Relaxed crystal structures

NiZrO3 (R-3), relaxed in r2SCAN+U:
{"group": "R-3", "cell": {"a": 5.325, "c": 13.972}, "sites": [["Ni", "6c", 0, 0, 0.15], ["Zr", "6c", 0, 0, 0.3598], ["O", "18f", 0.0013, 0.3005, 0.2505]]}
